Relaxed structures: P63/mmc Zr2InN(0001) on Fm-3m HfN(100)

8 cells of Zr2InN(0001) on 7 of HfN(100), with [11-20] along [011]; the film is strained by −1.8% and −2.8% in the plane and +1.6% along its normal. The learned potential PET-MAD placed the film on the substrate, for up to three pairs of terminations. DFT then relaxed up to 6 Å on each side of the interface, with the rest of the substrate held and the rest of the film rigid, and the same atoms of each slab alone.

The interface (42 Hf, 16 In, 58 N and 32 Zr atoms), relaxed in r2SCAN+rVV10:
148
Lattice="3.192 0 0 0 22.3438 0 0 0 40.32" pbc="T T F"
N 0.007 0 6.818
N 0.007 3.192 6.818
N 0.007 6.384 6.818
N 0.007 9.576 6.818
N 0.007 12.768 6.818
N 0.007 15.96 6.818
N 0.007 19.152 6.818
Hf 1.601 1.596 7.019
Hf 1.601 4.788 7.019
Hf 1.601 7.98 7.019
Hf 1.601 11.172 7.019
Hf 1.601 14.364 7.019
Hf 1.601 17.556 7.019
Hf 1.601 20.747 7.019
Hf 0.002 -0.001 9.178
N 1.6 1.595 9.157
Hf 0.002 3.191 9.178
N 1.6 4.787 9.157
Hf 0.002 6.383 9.178
N 1.6 7.979 9.157
Hf 0.002 9.575 9.178
N 1.6 11.171 9.157
Hf 0.002 12.767 9.178
N 1.6 14.363 9.157
Hf 0.002 15.959 9.178
N 1.6 17.555 9.157
Hf 0.002 19.151 9.178
N 1.6 20.747 9.157
N 0 0 11.43
Hf 1.596 1.596 11.43
N 0 3.192 11.43
Hf 1.596 4.788 11.43
N 0 6.384 11.43
Hf 1.596 7.98 11.43
N 0 9.576 11.43
Hf 1.596 11.172 11.43
N 0 12.768 11.43
Hf 1.596 14.364 11.43
N 0 15.96 11.43
Hf 1.596 17.556 11.43
N 0 19.152 11.43
Hf 1.596 20.748 11.43
N 1.597 7.981 13.642
N 1.592 11.171 13.644
Hf 0.004 -0.001 13.707
N 1.596 1.596 13.666
Hf 3.187 3.191 13.697
N 1.593 4.787 13.653
Hf 0 6.383 13.688
Hf 0 9.576 13.682
Hf 3.188 12.767 13.687
N 1.597 14.365 13.654
Hf 0.004 15.96 13.698
N 1.594 17.556 13.67
Hf 3.185 19.154 13.71
N 1.594 20.748 13.662
Hf 1.585 1.606 15.948
Hf 1.601 4.812 15.91
Hf 1.586 7.991 15.894
Hf 1.602 11.158 15.895
Hf 1.586 14.339 15.912
N 3.188 0.009 16.025
N 3.187 3.213 16.001
N 3.19 6.399 15.985
N 3.191 9.574 15.977
N 3.188 12.748 15.984
N 0.001 15.938 15.999
Hf 1.602 17.548 15.956
N 0 19.143 16.029
Hf 1.594 20.747 15.956
N 1.545 8.009 18.143
N 1.642 11.13 18.149
N 1.543 1.689 18.163
N 1.642 4.872 18.156
Hf 0.01 6.443 18.236
Hf 0.011 9.575 18.231
Hf 3.155 12.708 18.237
N 1.543 14.271 18.156
N 1.641 17.459 18.18
N 1.598 20.758 18.155
Hf 0.109 0.033 18.346
Hf 3.143 3.277 18.269
Hf 0.068 15.878 18.268
Hf 3.063 19.128 18.352
Zr 2.249 11.031 20.848
Zr 2.253 5.197 20.901
Zr 0.897 8.1 20.869
Zr 0.891 13.925 20.897
Zr 0.864 2.391 21.045
Zr 2.285 16.715 21.026
Zr 0.811 19.399 21.237
Zr 2.354 22.041 21.235
N 0.75 6.242 22.228
N 2.408 9.086 22.193
N 0.738 11.937 22.196
N 2.393 3.437 22.323
N 2.414 14.76 22.255
N 0.734 17.52 22.396
N 0.765 0.67 22.468
N 2.398 20.262 22.527
Zr 0.773 10.026 23.445
Zr 0.77 4.418 23.533
Zr 2.381 7.208 23.466
Zr 2.374 12.84 23.475
Zr 0.779 15.626 23.565
Zr 2.372 1.644 23.655
Zr 2.357 18.392 23.684
Zr 0.79 21.194 23.736
In 0.776 2.586 26.088
In 2.372 5.379 26.088
In 0.776 8.171 26.088
In 2.372 10.964 26.088
In 0.776 13.757 26.088
In 2.372 16.55 26.088
In 0.776 19.343 26.088
In 2.372 22.136 26.088
Zr 2.371 1.649 28.585
Zr 0.775 4.442 28.585
Zr 2.371 7.235 28.585
Zr 0.775 10.028 28.585
Zr 2.371 12.821 28.585
Zr 0.775 15.614 28.585
Zr 2.371 18.407 28.585
Zr 0.775 21.2 28.585
N 0.775 0.718 29.878
N 2.372 3.511 29.878
N 0.775 6.304 29.878
N 2.372 9.097 29.878
N 0.775 11.89 29.878
N 2.372 14.683 29.878
N 0.775 17.476 29.878
N 2.372 20.269 29.878
Zr 0.774 2.579 31.138
Zr 2.37 5.372 31.138
Zr 0.774 8.165 31.138
Zr 2.37 10.958 31.138
Zr 0.774 13.751 31.138
Zr 2.37 16.544 31.138
Zr 0.774 19.337 31.138
Zr 2.37 22.13 31.138
In 2.38 1.64 33.672
In 0.784 4.433 33.672
In 2.38 7.226 33.672
In 0.784 10.019 33.672
In 2.38 12.812 33.672
In 0.784 15.605 33.672
In 2.38 18.398 33.672
In 0.784 21.191 33.672

The strained slab of P63/mmc Zr2InN(0001) alone (16 In, 16 N and 32 Zr atoms), relaxed in r2SCAN+rVV10:
64
Lattice="3.192 0 0 0 22.3438 0 0 0 25.92" pbc="T T F"
Zr 0.77 2.577 6.648
Zr 2.366 5.37 6.649
Zr 0.77 8.163 6.649
Zr 2.366 10.956 6.649
Zr 0.77 13.749 6.648
Zr 2.366 16.542 6.649
Zr 0.77 19.335 6.649
Zr 2.366 22.128 6.649
N 0.769 0.719 7.931
N 2.365 3.512 7.931
N 0.769 6.305 7.931
N 2.365 9.098 7.931
N 0.769 11.891 7.931
N 2.365 14.683 7.931
N 0.769 17.477 7.931
N 2.365 20.27 7.931
Zr 2.365 1.651 9.179
Zr 0.769 4.444 9.179
Zr 2.365 7.237 9.179
Zr 0.769 10.031 9.179
Zr 2.365 12.823 9.179
Zr 0.769 15.617 9.179
Zr 2.365 18.409 9.179
Zr 0.769 21.202 9.179
In 0.769 2.592 11.684
In 2.365 5.385 11.684
In 0.769 8.178 11.684
In 2.365 10.971 11.684
In 0.769 13.764 11.684
In 2.365 16.557 11.684
In 0.769 19.35 11.684
In 2.365 22.143 11.684
Zr 2.364 1.656 14.181
Zr 0.768 4.449 14.181
Zr 2.364 7.242 14.181
Zr 0.768 10.035 14.181
Zr 2.364 12.828 14.181
Zr 0.768 15.621 14.181
Zr 2.364 18.414 14.181
Zr 0.768 21.207 14.181
N 0.768 0.725 15.474
N 2.364 3.518 15.474
N 0.768 6.311 15.474
N 2.364 9.104 15.474
N 0.768 11.897 15.474
N 2.364 14.69 15.474
N 0.768 17.483 15.474
N 2.364 20.276 15.474
Zr 0.767 2.586 16.735
Zr 2.363 5.379 16.735
Zr 0.767 8.172 16.735
Zr 2.363 10.965 16.735
Zr 0.767 13.758 16.735
Zr 2.363 16.551 16.735
Zr 0.767 19.344 16.735
Zr 2.363 22.137 16.735
In 2.373 1.647 19.269
In 0.776 4.44 19.269
In 2.373 7.233 19.269
In 0.776 10.026 19.269
In 2.373 12.819 19.269
In 0.776 15.612 19.269
In 2.373 18.405 19.269
In 0.776 21.198 19.269

The interface (42 Hf, 16 In, 58 N and 32 Zr atoms), relaxed in r2SCAN+rVV10:
148
Lattice="3.192 0 0 0 22.3438 0 0 0 40.32" pbc="T T F"
N 0.007 0 6.687
N 0.007 3.192 6.687
N 0.007 6.384 6.687
N 0.007 9.576 6.687
N 0.007 12.768 6.687
N 0.007 15.96 6.687
N 0.007 19.152 6.687
Hf 1.601 1.596 6.889
Hf 1.601 4.788 6.889
Hf 1.601 7.98 6.889
Hf 1.601 11.172 6.889
Hf 1.601 14.364 6.889
Hf 1.601 17.556 6.889
Hf 1.601 20.747 6.889
Hf 0.002 -0.001 9.048
N 1.6 1.595 9.027
Hf 0.002 3.191 9.048
N 1.6 4.787 9.027
Hf 0.002 6.383 9.048
N 1.6 7.979 9.027
Hf 0.002 9.575 9.048
N 1.6 11.171 9.027
Hf 0.002 12.767 9.048
N 1.6 14.363 9.027
Hf 0.002 15.959 9.048
N 1.6 17.555 9.027
Hf 0.002 19.151 9.048
N 1.6 20.747 9.027
N 0 0 11.3
Hf 1.596 1.596 11.3
N 0 3.192 11.3
Hf 1.596 4.788 11.3
N 0 6.384 11.3
Hf 1.596 7.98 11.3
N 0 9.576 11.3
Hf 1.596 11.172 11.3
N 0 12.768 11.3
Hf 1.596 14.364 11.3
N 0 15.96 11.3
Hf 1.596 17.556 11.3
N 0 19.152 11.3
Hf 1.596 20.748 11.3
N 1.597 1.596 13.53
N 1.597 4.787 13.512
N 1.597 7.982 13.511
N 1.597 11.173 13.506
N 1.597 14.365 13.506
N 1.597 17.558 13.509
N 1.597 20.752 13.515
Hf 0.001 0 13.584
Hf 0.001 3.195 13.589
Hf 0.001 6.38 13.591
Hf 0.001 9.578 13.566
Hf 0.001 12.768 13.579
Hf 0.001 15.962 13.564
Hf 0.001 19.158 13.587
Hf 1.599 1.599 15.834
Hf 1.598 4.77 15.797
Hf 1.598 7.999 15.791
Hf 1.599 11.151 15.784
Hf 1.599 14.382 15.78
Hf 1.598 17.544 15.789
Hf 1.599 20.774 15.799
N 0.003 0.012 15.94
N 0.003 3.185 15.944
N 0.002 6.394 15.888
N 0.003 9.576 15.914
N 0.003 12.77 15.862
N 0.003 15.962 15.907
N 0.003 19.147 15.883
N 1.602 1.594 18.006
N 1.596 4.836 18.01
N 1.6 7.987 17.966
N 1.599 11.21 17.958
N 1.599 14.339 17.959
N 1.601 17.555 17.953
N 1.598 20.696 17.998
Hf 0.001 6.408 18.088
Hf 0.003 12.774 18.062
Hf 0.003 19.137 18.091
Hf 0.005 0.03 18.288
Hf 0.005 3.169 18.262
Hf 0.006 9.568 18.301
Hf 0.005 15.971 18.277
In 0.026 1.676 21.023
In 1.631 4.381 21.033
In 0.021 7.186 21.044
In 1.618 9.991 21.004
In 1.618 15.689 21.009
In 0.021 18.434 21.039
In 1.627 21.334 20.993
In 0.021 12.808 21.065
Zr 0.027 20.31 23.541
Zr 1.623 0.757 23.576
Zr 0.029 3.534 23.589
Zr 1.622 6.309 23.572
Zr 0.026 9.092 23.56
Zr 1.621 11.891 23.574
Zr 0.026 14.701 23.552
Zr 1.621 17.507 23.576
N 1.622 8.169 24.846
N 0.026 10.963 24.841
N 1.622 13.761 24.831
N 0.026 16.562 24.837
N 1.623 19.371 24.836
N 1.624 2.603 24.861
N 0.026 5.388 24.86
N 0.027 22.153 24.854
Zr 0.027 1.663 26.128
Zr 1.623 4.457 26.128
Zr 0.027 7.25 26.128
Zr 1.623 10.042 26.128
Zr 0.027 12.835 26.128
Zr 1.623 15.628 26.128
Zr 0.027 18.421 26.128
Zr 1.623 21.214 26.128
In 1.622 0.723 28.626
In 0.026 3.516 28.626
In 1.622 6.309 28.626
In 0.026 9.102 28.626
In 1.622 11.895 28.626
In 0.026 14.688 28.626
In 1.622 17.481 28.626
In 0.026 20.274 28.626
Zr 0.03 1.664 31.118
Zr 1.626 4.457 31.118
Zr 0.03 7.25 31.118
Zr 1.626 10.043 31.118
Zr 0.03 12.836 31.118
Zr 1.626 15.629 31.118
Zr 0.03 18.422 31.118
Zr 1.626 21.215 31.118
N 1.626 2.594 32.35
N 0.03 5.387 32.35
N 1.626 8.18 32.35
N 0.03 10.973 32.35
N 1.626 13.766 32.35
N 0.03 16.559 32.35
N 1.626 19.352 32.35
N 0.03 22.145 32.35
Zr 1.624 0.727 33.659
Zr 0.028 3.52 33.659
Zr 1.624 6.313 33.659
Zr 0.028 9.106 33.659
Zr 1.624 11.899 33.659
Zr 0.028 14.692 33.659
Zr 1.624 17.485 33.659
Zr 0.028 20.278 33.659

The strained slab of P63/mmc Zr2InN(0001) alone (16 In, 16 N and 32 Zr atoms), relaxed in r2SCAN+rVV10:
64
Lattice="3.192 0 0 0 22.3438 0 0 0 25.92" pbc="T T F"
In 0.04 1.677 6.637
In 1.636 4.471 6.637
In 0.04 7.264 6.637
In 1.636 10.056 6.637
In 0.04 12.849 6.637
In 1.636 15.642 6.637
In 0.04 18.435 6.637
In 1.636 21.228 6.637
Zr 1.637 0.743 9.166
Zr 0.041 3.536 9.166
Zr 1.637 6.329 9.166
Zr 0.041 9.122 9.166
Zr 1.637 11.915 9.166
Zr 0.041 14.708 9.166
Zr 1.637 17.501 9.166
Zr 0.041 20.294 9.166
N 1.637 2.603 10.469
N 0.041 5.396 10.469
N 1.637 8.189 10.469
N 0.041 10.982 10.469
N 1.637 13.775 10.469
N 0.041 16.568 10.469
N 1.637 19.361 10.469
N 0.041 22.154 10.469
Zr 0.041 1.672 11.738
Zr 1.637 4.465 11.738
Zr 0.041 7.258 11.738
Zr 1.637 10.051 11.738
Zr 0.041 12.844 11.738
Zr 1.637 15.637 11.738
Zr 0.041 18.43 11.738
Zr 1.637 21.223 11.738
In 1.637 0.731 14.237
In 0.041 3.524 14.237
In 1.637 6.317 14.237
In 0.041 9.11 14.237
In 1.637 11.903 14.237
In 0.041 14.696 14.237
In 1.637 17.489 14.237
In 0.041 20.282 14.237
Zr 0.044 1.672 16.729
Zr 1.64 4.465 16.729
Zr 0.044 7.258 16.729
Zr 1.64 10.051 16.729
Zr 0.044 12.844 16.729
Zr 1.64 15.637 16.729
Zr 0.044 18.43 16.729
Zr 1.64 21.223 16.729
N 1.641 2.602 17.96
N 0.045 5.395 17.96
N 1.641 8.188 17.96
N 0.045 10.981 17.96
N 1.641 13.774 17.96
N 0.045 16.567 17.96
N 1.641 19.36 17.96
N 0.045 22.153 17.96
Zr 1.639 0.735 19.27
Zr 0.043 3.528 19.27
Zr 1.639 6.321 19.27
Zr 0.043 9.114 19.27
Zr 1.639 11.907 19.27
Zr 0.043 14.7 19.27
Zr 1.639 17.493 19.27
Zr 0.043 20.286 19.27
